Relaxed crystal structures

NdTmS3 (P21/m), relaxed in r2SCAN+rVV10:
{"group": "P2_1/m", "cell": {"a": 10.935, "b": 3.922, "c": 21.33, "beta": 101.47}, "sites": [["Nd", "2e", 0.0889, 0.25, 0.3635], ["Nd", "2e", 0.202, 0.25, 0.0372], ["Nd", "2e", 0.307, 0.25, 0.2335], ["Nd", "2e", 0.6953, 0.25, 0.2657], ["Tm", "2e", 0.0307, 0.25, 0.8516], ["Tm", "2e", 0.1805, 0.25, 0.5459], ["Tm", "2e", 0.4466, 0.25, 0.9166], ["Tm", "2e", 0.5225, 0.25, 0.5876], ["S", "2e", 0.0357, 0.25, 0.229], ["S", "2e", 0.1265, 0.25, 0.6633], ["S", "2e", 0.2542, 0.25, 0.8239], ["S", "2e", 0.3631, 0.25, 0.4645], ["S", "2e", 0.4542, 0.25, 0.135], ["S", "2e", 0.4954, 0.25, 0.7198], ["S", "2e", 0.6437, 0.25, 0.0142], ["S", "2e", 0.6572, 0.25, 0.401], ["S", "2e", 0.7486, 0.25, 0.6731], ["S", "2e", 0.7956, 0.25, 0.8649], ["S", "2e", 0.9152, 0.25, 0.5368], ["S", "2e", 0.9417, 0.25, 0.0552]]}

Tm2Te3 (Fddd), relaxed in r2SCAN+rVV10:
{"group": "Fddd", "origin": 1, "cell": {"a": 12.069, "b": 8.549, "c": 25.59}, "sites": [["Tm", "16g", 0, 0, 0.0827], ["Tm", "16g", 0, 0, 0.2504], ["Te", "16f", 0, 0.2529, 0], ["Te", "32h", -0.0006, 0.2494, 0.1669]]}

Tl3TmTe6 (Cm), relaxed in r2SCAN+rVV10:
{"group": "Cm", "cell": {"a": 16.126, "b": 4.41, "c": 11.009, "beta": 120.95}, "sites": [["Tm", "2a", 0, 0, 0], ["Tl", "2a", 0.1975, 0, 0.7785], ["Tl", "2a", 0.5954, 0, 0.395], ["Tl", "2a", 0.7846, 0, 0.1691], ["Te", "2a", 0.3958, 0, 0.5879], ["Te", "2a", 0.574, 0, 0.8742], ["Te", "2a", 0.8212, 0, 0.7024], ["Te", "2a", 0.9712, 0, 0.4861], ["Te", "2a", 0.1856, 0, 0.2858], ["Te", "2a", 0.4095, 0, 0.0766]]}

Tl3TmTe6 (C2/m), relaxed in r2SCAN+rVV10:
{"group": "C2/m", "cell": {"a": 7.676, "b": 22.351, "c": 8.276, "beta": 108.31}, "sites": [["Tl", "2a", 0, 0, 0], ["Tm", "4g", 0, 0.2012, 0], ["Te", "4g", 0, 0.4018, 0], ["Tl", "2d", 0, 0.5, 0.5], ["Tl", "4h", 0, 0.0966, 0.5], ["Tl", "4h", 0, 0.2931, 0.5], ["Te", "4i", 0.7241, 0, 0.2224], ["Te", "8j", 0.7368, 0.1965, 0.2107], ["Te", "8j", 0.75, 0.3896, 0.2298]]}

TlTmTe2 (P63/mmc), relaxed in r2SCAN+rVV10:
{"group": "P6_3/mmc", "cell": {"a": 4.332, "c": 16.36}, "sites": [["Tm", "2a", 0, 0, 0], ["Tl", "2d", "1/3", "2/3", 0.75], ["Te", "4f", "1/3", "2/3", 0.1055]]}

TlTmTe2 (P63/mmc), relaxed in r2SCAN+rVV10:
{"group": "P6_3/mmc", "cell": {"a": 4.322, "c": 16.675}, "sites": [["Tm", "2a", 0, 0, 0], ["Tl", "2b", 0, 0, 0.25], ["Te", "4f", "1/3", "2/3", 0.1041]]}

Tl5Tm2Bi3Te10 (C2/m), relaxed in r2SCAN+rVV10:
{"group": "C2/m", "cell": {"a": 7.61, "b": 22.098, "c": 8.263, "beta": 89.95}, "sites": [["Bi", "2a", 0, 0, 0], ["Tm", "4g", 0, 0.2005, 0], ["Bi", "4g", 0, 0.3993, 0], ["Tl", "2c", 0, 0, 0.5], ["Tl", "4h", 0, 0.2012, 0.5], ["Tl", "4h", 0, 0.3977, 0.5], ["Te", "4i", 0.6642, 0, 0.2232], ["Te", "8j", 0.6708, 0.2025, 0.2115], ["Te", "8j", 0.6607, 0.3974, 0.2166]]}

Tl5Tm2Bi3Te10 (P2/m), relaxed in r2SCAN+rVV10:
{"group": "P2/m", "cell": {"a": 9.614, "b": 4.397, "c": 16.163, "beta": 94.07}, "sites": [["Bi", "1a", 0, 0, 0], ["Tl", "1d", 0.5, 0, 0], ["Te", "2n", 0.226, 0.5, 0.9779], ["Tm", "2n", 0.8377, 0.5, 0.2106], ["Tl", "2n", 0.3246, 0.5, 0.1943], ["Te", "2m", 0.0535, 0, 0.1964], ["Te", "2m", 0.6132, 0, 0.2088], ["Bi", "2m", 0.6031, 0, 0.3899], ["Tl", "2m", 0.1139, 0, 0.4105], ["Te", "2n", 0.8476, 0.5, 0.3957], ["Te", "2n", 0.3784, 0.5, 0.3934]]}

Tl5Tm2Bi3Te10 (Cmcm), relaxed in r2SCAN+rVV10:
{"group": "Cmcm", "cell": {"a": 22.012, "b": 7.59, "c": 16.662}, "sites": [["Bi", "4a", 0, 0, 0], ["Tm", "8e", 0.2005, 0, 0], ["Bi", "8e", 0.3995, 0, 0], ["Tl", "4c", 0, 0.0038, 0.25], ["Tl", "8g", 0.2015, -0.0022, 0.25], ["Tl", "8g", 0.3968, -0.0012, 0.25], ["Te", "8f", 0, 0.6649, 0.1114], ["Te", "16h", 0.2025, 0.671, 0.1052], ["Te", "16h", 0.3973, 0.661, 0.1077]]}

Tl5Tm2Bi3Te10 (C2/m), relaxed in r2SCAN+rVV10:
{"group": "C2/m", "cell": {"a": 7.716, "b": 22.337, "c": 8.358, "beta": 108.03}, "sites": [["Bi", "2a", 0, 0, 0], ["Tm", "4g", 0, 0.2012, 0], ["Bi", "4g", 0, 0.3987, 0], ["Tl", "2d", 0, 0.5, 0.5], ["Tl", "4h", 0, 0.1009, 0.5], ["Tl", "4h", 0, 0.3007, 0.5], ["Te", "4i", 0.7385, 0, 0.2226], ["Te", "8j", 0.7451, 0.2029, 0.2173], ["Te", "8j", 0.7341, 0.3971, 0.2186]]}

Tl5Tm2Bi3Te10 (R-3m), relaxed in r2SCAN+rVV10:
{"group": "R-3m", "cell": {"a": 4.453, "c": 119.558}, "sites": [["Bi", "3a", 0, 0, 0], ["Te", "6c", 0, 0, 0.3484], ["Tl", "6c", 0, 0, 0.7002], ["Te", "6c", 0, 0, 0.0527], ["Tm", "6c", 0, 0, 0.4], ["Te", "6c", 0, 0, 0.7473], ["Tl", "6c", 0, 0, 0.0998], ["Te", "6c", 0, 0, 0.4516], ["Bi", "6c", 0, 0, 0.8], ["Te", "6c", 0, 0, 0.1484], ["Tl", "3b", 0, 0, 0.5]]}

Tl5Tm2Bi3Te10 (Cmcm), relaxed in r2SCAN+rVV10:
{"group": "Cmcm", "cell": {"a": 22.162, "b": 7.658, "c": 16.195}, "sites": [["Bi", "4a", 0, 0, 0], ["Tm", "8e", 0.2011, 0, 0], ["Bi", "8e", 0.3988, 0, 0], ["Tl", "4c", 0, 0.3254, 0.25], ["Tl", "8g", 0.1993, 0.3388, 0.25], ["Tl", "8g", 0.3989, 0.3302, 0.25], ["Te", "8f", 0, 0.6634, 0.1106], ["Te", "16h", 0.2029, 0.6725, 0.1074], ["Te", "16h", 0.397, 0.6609, 0.1085]]}
